Relaxed structures from a DFT study of S on Rh's site at the top of the slip by 1/6[11-2] on (111) in Rh (Fm-3m)

They can include metastable forms and reference structures, such as a clean host or a free molecule. Learned potentials proposed many of the starting structures, and made any amorphous part.

A guest at one site (Rh119S), relaxed in r2SCAN with the slip held:
120
Lattice="8.0634 -4.6554 0 0 9.3109 0 -0.5913 1.2104 22.0072" pbc="T T T"
Rh 5.371 -1.549 1.069
Rh 1.343 0.776 1.058
Rh 4.031 0.778 1.055
Rh 6.72 0.776 1.061
Rh -0.002 3.104 1.057
Rh 2.688 3.103 1.054
Rh 5.382 3.107 1.071
Rh 1.345 5.427 1.07
Rh 4.032 5.431 1.061
Rh 6.72 5.432 1.055
Rh 0.001 7.758 1.055
Rh 2.686 7.756 1.055
Rh 4.036 -0.778 3.246
Rh 0.001 1.551 3.25
Rh 2.685 1.55 3.245
Rh 1.345 3.885 3.245
Rh 6.717 3.878 3.247
Rh 1.344 8.537 3.249
Rh 6.723 -0.775 3.257
Rh 5.372 1.549 3.254
Rh 4.027 3.878 3.254
Rh -0.001 6.212 3.255
Rh 2.69 6.209 3.257
Rh 5.378 6.204 3.254
Rh 2.679 -0.001 5.423
Rh 1.34 2.324 5.42
Rh 4.021 2.32 5.443
Rh 6.716 2.328 5.447
Rh 0.006 4.659 5.449
Rh 5.374 4.652 5.445
Rh 4.038 6.987 5.449
Rh 0.007 9.314 5.446
Rh 6.73 -2.336 5.451
Rh 5.376 -0.001 5.451
Rh 2.688 4.656 5.451
Rh 1.342 6.996 5.451
Rh 5.372 -1.549 7.643
Rh 3.984 0.75 7.636
Rh 6.709 0.762 7.641
Rh -0.022 3.1 7.623
Rh 2.643 3.075 7.635
Rh 5.355 3.092 7.631
Rh 1.344 5.427 7.643
Rh 4.013 5.426 7.641
Rh 6.694 5.409 7.614
Rh -0.031 7.749 7.616
Rh 2.676 7.738 7.625
S 1.58 0.92 8.184
Rh 4.031 -0.794 9.838
Rh 6.703 -0.778 9.83
Rh -0.022 1.545 9.813
Rh 5.391 1.551 9.826
Rh 1.327 3.889 9.839
Rh 4.041 3.894 9.827
Rh 6.711 3.874 9.805
Rh -0.004 6.197 9.821
Rh 2.678 6.195 9.832
Rh 5.365 6.209 9.82
Rh 1.327 8.517 9.811
Rh 2.769 1.6 9.952
Rh 4.788 -1.898 12.116
Rh 7.475 -1.888 12.118
Rh 0.756 0.438 12.115
Rh 6.126 0.438 12.111
Rh 4.775 2.758 12.114
Rh 7.473 2.765 12.096
Rh 0.749 5.095 12.117
Rh 3.441 5.086 12.111
Rh 6.131 5.09 12.096
Rh 2.104 7.417 12.119
Rh 3.445 0.417 12.154
Rh 2.085 2.774 12.156
Rh 7.472 -3.446 14.292
Rh 3.442 -1.125 14.312
Rh 6.129 -1.118 14.294
Rh 2.094 1.208 14.31
Rh 4.786 1.211 14.302
Rh 7.471 1.214 14.295
Rh 0.748 3.542 14.311
Rh 3.442 3.54 14.302
Rh 6.13 3.54 14.292
Rh 2.096 5.869 14.295
Rh 4.786 5.863 14.295
Rh 0.75 8.194 14.291
Rh 6.128 -2.67 16.486
Rh 2.097 -0.344 16.489
Rh 4.787 -0.342 16.488
Rh 7.47 -0.338 16.489
Rh 0.751 1.986 16.491
Rh 3.442 1.988 16.49
Rh 6.129 1.987 16.487
Rh 2.096 4.317 16.486
Rh 4.785 4.314 16.488
Rh 7.47 4.313 16.484
Rh 0.751 6.643 16.488
Rh 3.44 6.638 16.491
Rh 4.785 -1.893 18.683
Rh 7.472 -1.893 18.68
Rh 0.752 0.435 18.678
Rh 3.44 0.434 18.682
Rh 6.128 0.436 18.683
Rh 2.095 2.762 18.679
Rh 4.784 2.762 18.682
Rh 7.473 2.763 18.684
Rh 0.753 5.09 18.682
Rh 3.441 5.089 18.683
Rh 6.129 5.09 18.682
Rh 2.096 7.416 18.683
Rh 7.473 -3.445 20.873
Rh 3.442 -1.118 20.875
Rh 6.127 -1.116 20.875
Rh 2.095 1.211 20.874
Rh 4.785 1.21 20.875
Rh 7.473 1.211 20.876
Rh 0.752 3.539 20.873
Rh 3.442 3.538 20.875
Rh 6.127 3.538 20.875
Rh 2.096 5.866 20.875
Rh 4.784 5.865 20.876
Rh 0.753 8.192 20.875

A guest at one site (Rh119S), relaxed in r2SCAN with the slip held:
120
Lattice="8.0634 -4.6554 0 0 9.3109 0 -0.5913 1.2104 22.0072" pbc="T T T"
Rh 5.378 -1.555 1.062
Rh 1.344 0.778 1.051
Rh 4.035 0.774 1.055
Rh 6.724 0.775 1.061
Rh 0.001 3.103 1.052
Rh 2.686 3.103 1.057
Rh 5.375 3.101 1.064
Rh 1.345 5.436 1.053
Rh 4.029 5.431 1.064
Rh 6.714 5.427 1.051
Rh -0.002 7.763 1.062
Rh 2.689 7.764 1.06
Rh 0.001 1.553 3.21
Rh 2.686 1.559 3.244
Rh 1.349 3.878 3.243
Rh 1.351 8.546 3.249
Rh 4.033 -0.777 3.256
Rh 6.733 -0.776 3.25
Rh 5.376 1.545 3.257
Rh 4.017 3.87 3.26
Rh 6.715 3.879 3.259
Rh 0 6.21 3.254
Rh 2.683 6.209 3.256
Rh 5.373 6.203 3.259
Rh 6.753 -2.305 5.441
Rh 2.732 0.03 5.433
Rh 4.073 2.345 5.44
Rh 0.042 4.687 5.43
Rh 2.719 4.685 5.437
Rh 0.03 9.328 5.441
Rh 5.396 -0.004 5.451
Rh 6.741 2.34 5.456
Rh 5.391 4.665 5.454
Rh 1.352 7.005 5.451
Rh 4.052 6.999 5.455
S 1.036 2.124 5.856
Rh 4.041 0.784 7.633
Rh 6.718 0.775 7.647
Rh 2.697 3.11 7.613
Rh 5.378 3.105 7.644
Rh 1.355 5.435 7.631
Rh 4.032 5.432 7.644
Rh 2.687 7.759 7.649
Rh 5.366 -1.546 7.655
Rh 1.356 0.75 7.693
Rh -0.011 3.124 7.682
Rh 6.701 5.422 7.66
Rh -0.002 7.748 7.657
Rh 4.027 -0.771 9.827
Rh 2.695 1.555 9.834
Rh 5.379 1.556 9.831
Rh 1.349 3.884 9.832
Rh 4.027 3.878 9.833
Rh 6.72 3.88 9.833
Rh 0 6.201 9.826
Rh 2.694 6.209 9.831
Rh 5.376 6.207 9.832
Rh 6.708 -0.77 9.862
Rh -0.001 1.552 9.865
Rh 1.342 8.518 9.868
Rh 4.784 -1.891 12.111
Rh 7.471 -1.891 12.124
Rh 0.754 0.433 12.125
Rh 3.441 0.434 12.11
Rh 6.125 0.437 12.122
Rh 2.094 2.762 12.11
Rh 4.783 2.766 12.112
Rh 7.473 2.761 12.111
Rh 0.754 5.09 12.11
Rh 3.442 5.087 12.112
Rh 6.129 5.091 12.112
Rh 2.098 7.413 12.125
Rh 7.47 -3.446 14.3
Rh 3.441 -1.117 14.296
Rh 6.126 -1.117 14.299
Rh 2.097 1.21 14.297
Rh 4.785 1.211 14.294
Rh 7.473 1.211 14.295
Rh 0.754 3.538 14.298
Rh 3.441 3.538 14.295
Rh 6.128 3.538 14.295
Rh 2.097 5.865 14.292
Rh 4.785 5.866 14.297
Rh 0.752 8.193 14.301
Rh 6.127 -2.669 16.487
Rh 2.097 -0.341 16.488
Rh 4.784 -0.34 16.488
Rh 7.474 -0.341 16.485
Rh 0.753 1.987 16.484
Rh 3.44 1.987 16.487
Rh 6.128 1.986 16.486
Rh 2.096 4.313 16.485
Rh 4.784 4.314 16.487
Rh 7.472 4.313 16.489
Rh 0.753 6.641 16.488
Rh 3.44 6.642 16.486
Rh 4.784 -1.894 18.681
Rh 7.472 -1.894 18.678
Rh 0.753 0.433 18.681
Rh 3.442 0.434 18.681
Rh 6.127 0.436 18.682
Rh 2.096 2.762 18.68
Rh 4.785 2.761 18.681
Rh 7.472 2.764 18.68
Rh 0.753 5.091 18.679
Rh 3.442 5.09 18.68
Rh 6.127 5.09 18.681
Rh 2.096 7.419 18.681
Rh 7.473 -3.446 20.867
Rh 3.44 -1.118 20.876
Rh 6.128 -1.116 20.868
Rh 2.096 1.21 20.869
Rh 4.779 1.213 20.884
Rh 7.473 1.21 20.869
Rh 0.753 3.539 20.872
Rh 3.441 3.541 20.87
Rh 6.128 3.538 20.875
Rh 2.098 5.866 20.869
Rh 4.788 5.867 20.883
Rh 0.752 8.187 20.884

A guest at one site (Rh119S), relaxed in r2SCAN with the slip held:
120
Lattice="8.0634 -4.6554 0 0 9.3109 0 -0.5913 1.2104 22.0072" pbc="T T T"
Rh 4.044 0.754 1.037
Rh 2.677 3.129 1.03
Rh 5.378 -1.551 1.067
Rh 1.331 0.767 1.094
Rh 6.73 0.771 1.06
Rh -0.009 3.095 1.082
Rh 5.395 3.113 1.058
Rh 1.344 5.433 1.066
Rh 4.033 5.443 1.058
Rh 6.718 5.43 1.069
Rh -0.001 7.759 1.069
Rh 2.677 7.756 1.083
S 2.998 1.752 2.863
Rh 3.989 -0.808 3.289
Rh 6.698 -0.773 3.268
Rh -0.042 1.536 3.278
Rh 5.343 1.53 3.281
Rh 1.298 3.851 3.286
Rh 4.002 3.862 3.28
Rh 6.705 3.87 3.265
Rh -0.021 6.192 3.264
Rh 2.68 6.185 3.268
Rh 5.354 6.194 3.264
Rh 1.313 8.507 3.28
Rh 6.721 -2.321 5.463
Rh 2.684 0.001 5.477
Rh 5.362 0 5.47
Rh 1.346 2.321 5.475
Rh 4.029 2.325 5.511
Rh 6.722 2.332 5.461
Rh 2.68 4.644 5.47
Rh -0.003 4.658 5.464
Rh 5.38 4.656 5.461
Rh 1.349 6.983 5.463
Rh 4.032 6.98 5.465
Rh 0.015 9.32 5.458
Rh 5.371 -1.552 7.656
Rh 1.347 0.778 7.659
Rh 4.03 0.775 7.664
Rh 6.716 0.78 7.654
Rh -0.005 3.105 7.662
Rh 2.687 3.102 7.664
Rh 5.386 3.11 7.666
Rh 1.342 5.428 7.655
Rh 4.033 5.426 7.654
Rh 6.721 5.435 7.652
Rh 0.003 7.759 7.652
Rh 2.686 7.753 7.665
Rh 4.032 -0.777 9.844
Rh 6.725 -0.779 9.827
Rh 0 1.55 9.843
Rh 2.688 1.552 9.84
Rh 5.375 1.551 9.844
Rh 1.345 3.88 9.842
Rh 4.031 3.88 9.846
Rh 6.718 3.88 9.827
Rh 0 6.207 9.837
Rh 2.687 6.212 9.829
Rh 5.376 6.208 9.838
Rh 1.342 8.535 9.844
Rh 4.785 -1.894 12.118
Rh 7.471 -1.892 12.117
Rh 0.752 0.434 12.12
Rh 3.439 0.434 12.119
Rh 6.13 0.434 12.114
Rh 2.096 2.761 12.115
Rh 4.784 2.762 12.119
Rh 7.471 2.763 12.114
Rh 0.752 5.091 12.118
Rh 3.441 5.091 12.117
Rh 6.129 5.089 12.114
Rh 2.097 7.417 12.116
Rh 7.47 -3.445 14.299
Rh 3.44 -1.117 14.299
Rh 6.13 -1.117 14.298
Rh 2.096 1.21 14.3
Rh 4.784 1.21 14.3
Rh 7.472 1.21 14.298
Rh 0.753 3.538 14.3
Rh 3.439 3.538 14.298
Rh 6.129 3.538 14.298
Rh 2.097 5.866 14.297
Rh 4.786 5.866 14.3
Rh 0.753 8.193 14.299
Rh 6.128 -2.67 16.489
Rh 2.096 -0.343 16.491
Rh 4.784 -0.341 16.487
Rh 7.471 -0.341 16.491
Rh 0.753 1.986 16.488
Rh 3.44 1.988 16.486
Rh 6.129 1.987 16.487
Rh 2.097 4.315 16.488
Rh 4.786 4.315 16.492
Rh 7.471 4.314 16.488
Rh 0.752 6.641 16.487
Rh 3.441 6.642 16.486
Rh 4.784 -1.893 18.683
Rh 7.472 -1.895 18.685
Rh 0.751 0.434 18.684
Rh 3.439 0.433 18.682
Rh 6.133 0.431 18.676
Rh 2.094 2.761 18.68
Rh 4.785 2.76 18.68
Rh 7.472 2.762 18.683
Rh 0.751 5.089 18.682
Rh 3.44 5.091 18.679
Rh 6.132 5.092 18.689
Rh 2.096 7.425 18.674
Rh 7.468 -3.447 20.876
Rh 3.438 -1.114 20.882
Rh 6.127 -1.121 20.881
Rh 2.097 1.211 20.876
Rh 4.797 1.205 20.858
Rh 7.475 1.206 20.881
Rh 0.752 3.539 20.876
Rh 3.441 3.539 20.856
Rh 6.126 3.534 20.879
Rh 2.098 5.88 20.853
Rh 4.779 5.864 20.879
Rh 0.75 8.195 20.881

A guest at one site (Rh119S), relaxed in r2SCAN with the slip held:
120
Lattice="8.0634 -4.6554 0 0 9.3109 0 -0.5913 1.2104 22.0072" pbc="T T T"
S 1.335 0.408 0.67
Rh 6.717 -3.826 1.092
Rh 5.361 -1.536 1.073
Rh 4.04 0.828 1.093
Rh 6.72 0.801 1.068
Rh -0.008 3.146 1.084
Rh 2.696 3.144 1.084
Rh 5.391 3.121 1.074
Rh 1.344 5.45 1.069
Rh 4.032 5.457 1.068
Rh -0.001 7.796 1.085
Rh 2.689 7.799 1.087
Rh 4.025 -0.764 3.274
Rh 6.714 -0.78 3.267
Rh 0.007 1.554 3.279
Rh 2.683 1.555 3.278
Rh 5.379 1.554 3.27
Rh 1.343 3.862 3.263
Rh 4.036 3.875 3.267
Rh 6.725 3.892 3.275
Rh 0.002 6.203 3.265
Rh 2.686 6.202 3.265
Rh 5.372 6.209 3.268
Rh 1.344 8.536 3.315
Rh 6.716 -2.326 5.47
Rh 2.687 0.001 5.472
Rh 5.374 0.003 5.465
Rh 1.345 2.326 5.467
Rh 4.034 2.33 5.47
Rh 6.724 2.328 5.463
Rh -0.002 4.653 5.459
Rh 2.69 4.653 5.46
Rh 5.378 4.659 5.464
Rh 1.343 6.975 5.475
Rh 4.027 6.984 5.462
Rh 0.002 9.313 5.474
Rh 5.381 -1.555 7.645
Rh 5.369 3.1 7.644
Rh 1.344 5.434 7.646
Rh 1.344 0.777 7.656
Rh 4.032 0.775 7.66
Rh 6.719 0.776 7.654
Rh 0.002 3.106 7.658
Rh 2.687 3.106 7.659
Rh 4.031 5.431 7.653
Rh 6.719 5.43 7.659
Rh -0.002 7.759 7.662
Rh 2.689 7.76 7.66
Rh 4.031 -0.778 9.836
Rh 6.719 -0.776 9.836
Rh 0.001 1.551 9.836
Rh 2.689 1.553 9.838
Rh 5.377 1.553 9.837
Rh 1.342 3.88 9.838
Rh 4.032 3.879 9.835
Rh 6.719 3.88 9.837
Rh 0.001 6.205 9.837
Rh 2.688 6.207 9.836
Rh 5.374 6.208 9.837
Rh 1.344 8.535 9.839
Rh 4.786 -1.892 12.113
Rh 7.473 -1.892 12.116
Rh 0.751 0.434 12.114
Rh 3.44 0.436 12.118
Rh 6.129 0.433 12.113
Rh 2.096 2.761 12.118
Rh 4.783 2.763 12.113
Rh 7.472 2.762 12.115
Rh 0.752 5.091 12.115
Rh 3.44 5.09 12.112
Rh 6.128 5.09 12.115
Rh 2.096 7.417 12.115
Rh 7.472 -3.446 14.296
Rh 3.44 -1.118 14.295
Rh 6.127 -1.116 14.299
Rh 2.096 1.21 14.296
Rh 4.785 1.211 14.295
Rh 7.473 1.211 14.297
Rh 0.753 3.538 14.296
Rh 3.442 3.54 14.299
Rh 6.129 3.537 14.294
Rh 2.097 5.867 14.296
Rh 4.784 5.866 14.295
Rh 0.752 8.191 14.3
Rh 6.129 -2.668 16.487
Rh 2.098 -0.341 16.484
Rh 4.79 -0.343 16.48
Rh 7.473 -0.341 16.488
Rh 0.752 1.99 16.485
Rh 3.44 1.988 16.486
Rh 6.127 1.986 16.487
Rh 2.096 4.315 16.489
Rh 4.778 4.312 16.479
Rh 7.471 4.314 16.483
Rh 0.753 6.637 16.493
Rh 3.441 6.642 16.487
Rh 4.789 -1.893 18.685
Rh 7.471 -1.893 18.68
Rh 0.752 0.433 18.66
Rh 3.453 0.427 18.662
Rh 6.131 0.436 18.686
Rh 2.097 2.762 18.681
Rh 4.781 2.762 18.686
Rh 7.471 2.767 18.683
Rh 0.752 5.095 18.68
Rh 3.438 5.091 18.686
Rh 6.115 5.081 18.659
Rh 2.098 7.422 18.684
Rh 7.446 -3.448 20.845
Rh 2.121 1.21 20.849
Rh 3.45 -1.124 20.872
Rh 6.131 -1.106 20.895
Rh 4.786 1.208 20.88
Rh 7.472 1.212 20.882
Rh 3.438 3.549 20.896
Rh 6.118 3.532 20.871
Rh 0.753 3.555 20.906
Rh 2.096 5.866 20.882
Rh 4.782 5.864 20.88
Rh 0.754 8.172 20.869

A guest at one site (Rh119S), relaxed in r2SCAN with the slip held:
120
Lattice="8.0634 -4.6554 0 0 9.3109 0 -0.5913 1.2104 22.0072" pbc="T T T"
Rh 5.377 -1.551 1.059
Rh 1.344 0.776 1.058
Rh 4.031 0.776 1.061
Rh 6.719 0.775 1.059
Rh -0.002 3.104 1.061
Rh 2.688 3.104 1.058
Rh 5.377 3.104 1.06
Rh 1.344 5.432 1.06
Rh 4.031 5.432 1.06
Rh 6.719 5.43 1.059
Rh -0.001 7.758 1.059
Rh 2.688 7.759 1.06
Rh 0.001 1.553 3.248
Rh 5.375 1.553 3.25
Rh 4.033 3.879 3.248
Rh 1.345 8.534 3.247
Rh 4.03 -0.779 3.251
Rh 6.715 -0.773 3.262
Rh 2.688 1.553 3.256
Rh 1.342 3.879 3.251
Rh 6.726 3.883 3.263
Rh 0 6.207 3.253
Rh 2.688 6.203 3.262
Rh 5.376 6.207 3.253
Rh 6.721 -2.332 5.448
Rh 2.686 0.002 5.446
Rh 5.38 -0.002 5.443
Rh 1.344 2.326 5.446
Rh 4.032 2.327 5.442
Rh 2.69 4.661 5.441
Rh 1.341 6.986 5.448
Rh -0.005 9.307 5.439
Rh 6.718 2.325 5.451
Rh 0.004 4.655 5.451
Rh 5.373 4.655 5.45
Rh 4.033 6.987 5.451
Rh 5.384 -1.549 7.642
Rh 1.343 0.777 7.63
Rh 4.022 0.771 7.623
Rh 6.726 0.776 7.637
Rh 0.009 3.093 7.642
Rh 2.677 3.1 7.619
Rh 5.367 3.099 7.632
Rh 1.352 5.437 7.641
Rh 4.035 5.435 7.637
Rh 6.721 5.427 7.642
Rh -0.002 7.761 7.642
Rh 2.683 7.773 7.641
Rh 3.997 -0.839 9.802
Rh 6.694 -0.776 9.827
Rh -0.03 1.533 9.813
Rh 5.337 1.52 9.819
Rh 1.269 3.883 9.798
Rh 3.981 3.86 9.817
Rh 6.698 3.868 9.835
Rh -0.028 6.203 9.831
Rh 2.675 6.187 9.826
Rh 5.354 6.186 9.831
Rh 1.311 8.52 9.815
S 3.059 1.755 10.213
Rh 4.79 -1.886 12.106
Rh 7.468 -1.896 12.1
Rh 0.725 0.419 12.099
Rh 3.434 0.42 12.08
Rh 6.144 0.427 12.116
Rh 2.084 2.764 12.073
Rh 7.469 2.76 12.116
Rh 0.762 5.091 12.105
Rh 3.441 5.108 12.115
Rh 6.124 5.088 12.117
Rh 2.092 7.416 12.101
Rh 4.816 2.78 12.15
Rh 7.473 -3.441 14.294
Rh 3.438 -1.123 14.302
Rh 6.127 -1.117 14.294
Rh 2.093 1.209 14.287
Rh 4.784 1.208 14.299
Rh 7.474 1.208 14.295
Rh 0.747 3.539 14.299
Rh 3.439 3.537 14.299
Rh 6.136 3.544 14.309
Rh 2.095 5.865 14.294
Rh 4.784 5.87 14.295
Rh 0.758 8.194 14.295
Rh 6.128 -2.668 16.486
Rh 2.096 -0.34 16.482
Rh 4.784 -0.341 16.483
Rh 7.471 -0.341 16.489
Rh 0.753 1.986 16.482
Rh 3.44 1.986 16.484
Rh 6.128 1.987 16.484
Rh 2.096 4.313 16.483
Rh 4.784 4.315 16.485
Rh 7.474 4.315 16.488
Rh 0.754 6.641 16.486
Rh 3.44 6.639 16.49
Rh 4.784 -1.894 18.681
Rh 7.472 -1.894 18.68
Rh 0.753 0.435 18.678
Rh 3.441 0.433 18.678
Rh 6.131 0.433 18.678
Rh 2.097 2.763 18.679
Rh 4.783 2.762 18.678
Rh 7.472 2.762 18.679
Rh 0.752 5.09 18.681
Rh 3.44 5.092 18.677
Rh 6.128 5.09 18.68
Rh 2.096 7.419 18.682
Rh 7.472 -3.445 20.873
Rh 3.44 -1.117 20.875
Rh 6.129 -1.117 20.874
Rh 2.097 1.211 20.871
Rh 4.784 1.211 20.873
Rh 7.471 1.211 20.875
Rh 0.754 3.538 20.872
Rh 3.44 3.538 20.87
Rh 6.127 3.538 20.873
Rh 2.096 5.866 20.873
Rh 4.784 5.866 20.875
Rh 0.753 8.193 20.874

A guest at one site (Rh119S), relaxed in r2SCAN with the slip held:
120
Lattice="8.0634 -4.6554 0 0 9.3109 0 -0.5913 1.2104 22.0072" pbc="T T T"
Rh 5.38 -1.553 1.054
Rh 1.344 0.78 1.059
Rh 4.032 0.778 1.061
Rh 6.719 0.776 1.061
Rh 0.001 3.105 1.062
Rh 2.687 3.104 1.063
Rh 5.37 3.102 1.053
Rh 1.344 5.427 1.066
Rh 4.032 5.431 1.061
Rh 6.719 5.432 1.06
Rh -0.001 7.759 1.057
Rh 2.689 7.759 1.058
Rh 4.043 -0.783 3.236
Rh 6.706 3.871 3.231
Rh 1.344 8.534 3.233
Rh 6.723 -0.775 3.259
Rh -0.001 1.552 3.254
Rh 2.688 1.551 3.256
Rh 5.372 1.552 3.26
Rh 1.345 3.884 3.254
Rh 4.029 3.881 3.26
Rh -0.001 6.211 3.256
Rh 2.69 6.211 3.257
Rh 5.38 6.207 3.258
Rh 2.712 0 5.428
Rh 6.711 2.32 5.445
Rh 1.346 6.96 5.443
Rh 4.041 6.977 5.447
Rh -0.029 9.306 5.417
Rh 6.721 -2.316 5.467
Rh 5.377 -0.003 5.454
Rh 1.345 2.346 5.481
Rh 4.03 2.338 5.471
Rh 0 4.657 5.455
Rh 2.688 4.656 5.456
Rh 5.374 4.655 5.454
S 1.322 0.414 7.248
Rh 6.721 0.801 7.647
Rh 1.345 5.448 7.649
Rh 4.032 5.457 7.648
Rh 5.362 -1.537 7.653
Rh 4.042 0.828 7.677
Rh -0.002 3.145 7.661
Rh 2.697 3.141 7.667
Rh 5.392 3.123 7.653
Rh 6.719 5.485 7.67
Rh 0.001 7.792 7.66
Rh 2.689 7.799 7.663
Rh 4.023 -0.763 9.841
Rh 6.708 -0.782 9.831
Rh 0.021 1.554 9.833
Rh 2.676 1.55 9.843
Rh 5.379 1.556 9.839
Rh 1.344 3.861 9.831
Rh 4.039 3.877 9.837
Rh 6.728 3.894 9.839
Rh 0 6.202 9.83
Rh 2.682 6.202 9.832
Rh 5.371 6.208 9.838
Rh 1.346 8.538 9.88
Rh 4.784 -1.891 12.113
Rh 7.472 -1.899 12.109
Rh 0.755 0.441 12.118
Rh 3.44 0.435 12.123
Rh 6.126 0.438 12.113
Rh 2.097 2.764 12.12
Rh 4.781 2.761 12.116
Rh 7.474 2.761 12.109
Rh 0.752 5.091 12.108
Rh 3.442 5.085 12.112
Rh 6.13 5.091 12.113
Rh 2.097 7.415 12.122
Rh 7.47 -3.446 14.298
Rh 3.441 -1.118 14.298
Rh 6.132 -1.118 14.29
Rh 2.096 1.21 14.3
Rh 4.785 1.211 14.299
Rh 7.472 1.21 14.293
Rh 0.752 3.538 14.294
Rh 3.44 3.539 14.299
Rh 6.128 3.538 14.296
Rh 2.097 5.867 14.292
Rh 4.784 5.865 14.294
Rh 0.75 8.192 14.299
Rh 6.127 -2.668 16.487
Rh 2.097 -0.342 16.489
Rh 4.785 -0.341 16.487
Rh 7.473 -0.342 16.484
Rh 0.753 1.986 16.485
Rh 3.441 1.988 16.487
Rh 6.129 1.986 16.486
Rh 2.095 4.313 16.488
Rh 4.784 4.315 16.486
Rh 7.471 4.314 16.487
Rh 0.753 6.642 16.486
Rh 3.44 6.642 16.485
Rh 4.786 -1.894 18.679
Rh 7.473 -1.892 18.681
Rh 0.752 0.435 18.679
Rh 3.44 0.434 18.682
Rh 6.128 0.434 18.681
Rh 2.096 2.762 18.682
Rh 4.783 2.762 18.68
Rh 7.472 2.761 18.681
Rh 0.753 5.091 18.68
Rh 3.44 5.089 18.681
Rh 6.128 5.089 18.68
Rh 2.097 7.417 18.681
Rh 7.473 -3.446 20.873
Rh 3.44 -1.118 20.873
Rh 6.127 -1.116 20.877
Rh 2.096 1.21 20.873
Rh 4.785 1.211 20.873
Rh 7.473 1.211 20.874
Rh 0.753 3.539 20.875
Rh 3.441 3.539 20.877
Rh 6.128 3.538 20.871
Rh 2.096 5.867 20.874
Rh 4.785 5.867 20.872
Rh 0.753 8.192 20.877

A guest at one site (Rh119S), relaxed in r2SCAN with the slip held:
120
Lattice="8.0634 -4.6554 0 0 9.3109 0 -0.5913 1.2104 22.0072" pbc="T T T"
Rh 5.378 -1.555 1.064
Rh 1.344 0.777 1.061
Rh 4.034 0.774 1.059
Rh 6.724 0.775 1.067
Rh 0.001 3.102 1.056
Rh 2.687 3.102 1.056
Rh 5.373 3.1 1.064
Rh 1.344 5.44 1.054
Rh 4.028 5.431 1.066
Rh 6.717 5.429 1.059
Rh -0.002 7.763 1.068
Rh 2.69 7.762 1.069
Rh 0.005 1.549 3.25
Rh 2.68 1.55 3.249
Rh 1.343 3.881 3.212
Rh 4.037 -0.772 3.261
Rh 6.727 -0.788 3.254
Rh 5.379 1.55 3.26
Rh 4.025 3.867 3.254
Rh 6.714 3.883 3.26
Rh 0.002 6.212 3.264
Rh 2.686 6.211 3.262
Rh 5.373 6.205 3.258
Rh 1.344 8.551 3.265
Rh 6.71 -2.377 5.435
Rh 2.694 -0.039 5.443
Rh 4.032 2.279 5.438
Rh 0.002 4.614 5.444
Rh 2.687 4.621 5.444
Rh -0.009 9.273 5.442
Rh 5.389 -0.014 5.455
Rh 6.718 2.302 5.461
Rh 5.359 4.638 5.454
Rh 1.343 6.965 5.459
Rh 4.03 6.961 5.458
S 1.362 2.675 5.868
Rh 5.373 -1.548 7.65
Rh 1.341 0.762 7.621
Rh 4.029 0.765 7.639
Rh 6.722 5.419 7.634
Rh 0.001 7.756 7.649
Rh 2.687 7.757 7.649
Rh 6.713 0.78 7.662
Rh -0.027 3.107 7.685
Rh 2.712 3.108 7.695
Rh 5.379 3.105 7.653
Rh 4.041 5.437 7.66
Rh 1.344 5.451 7.665
Rh 4.025 -0.778 9.832
Rh -0.003 1.548 9.838
Rh 2.685 1.549 9.842
Rh 5.371 1.554 9.839
Rh 6.724 3.877 9.832
Rh -0.002 6.201 9.843
Rh 2.691 6.203 9.838
Rh 5.381 6.209 9.828
Rh 1.35 8.535 9.838
Rh 6.7 -0.771 9.864
Rh 1.343 3.881 9.866
Rh 4.053 3.889 9.869
Rh 4.786 -1.895 12.112
Rh 7.475 -1.894 12.12
Rh 0.756 0.434 12.115
Rh 3.444 0.433 12.117
Rh 6.126 0.438 12.13
Rh 2.099 2.761 12.125
Rh 4.785 2.761 12.126
Rh 7.471 2.764 12.117
Rh 0.751 5.09 12.125
Rh 3.436 5.09 12.127
Rh 6.128 5.089 12.111
Rh 2.091 7.42 12.11
Rh 7.471 -3.446 14.299
Rh 3.44 -1.118 14.296
Rh 6.127 -1.119 14.301
Rh 2.097 1.209 14.301
Rh 4.785 1.21 14.304
Rh 7.472 1.212 14.303
Rh 0.753 3.537 14.304
Rh 3.442 3.538 14.304
Rh 6.129 3.54 14.301
Rh 2.095 5.867 14.3
Rh 4.785 5.866 14.3
Rh 0.753 8.194 14.301
Rh 6.128 -2.669 16.491
Rh 2.097 -0.342 16.491
Rh 4.784 -0.342 16.493
Rh 7.473 -0.342 16.489
Rh 0.752 1.985 16.488
Rh 3.44 1.986 16.493
Rh 6.128 1.987 16.492
Rh 2.096 4.314 16.49
Rh 4.784 4.314 16.492
Rh 7.473 4.315 16.492
Rh 0.752 6.643 16.492
Rh 3.44 6.642 16.489
Rh 4.783 -1.895 18.684
Rh 7.472 -1.894 18.683
Rh 0.753 0.434 18.685
Rh 3.442 0.434 18.686
Rh 6.126 0.435 18.686
Rh 2.096 2.763 18.684
Rh 4.786 2.761 18.684
Rh 7.473 2.763 18.686
Rh 0.753 5.091 18.683
Rh 3.442 5.09 18.685
Rh 6.127 5.09 18.686
Rh 2.096 7.418 18.685
Rh 7.473 -3.447 20.874
Rh 3.44 -1.118 20.879
Rh 6.129 -1.117 20.873
Rh 2.095 1.208 20.874
Rh 4.779 1.214 20.889
Rh 7.471 1.21 20.872
Rh 0.752 3.538 20.876
Rh 3.44 3.539 20.873
Rh 6.128 3.538 20.88
Rh 2.098 5.865 20.872
Rh 4.79 5.869 20.888
Rh 0.752 8.19 20.888
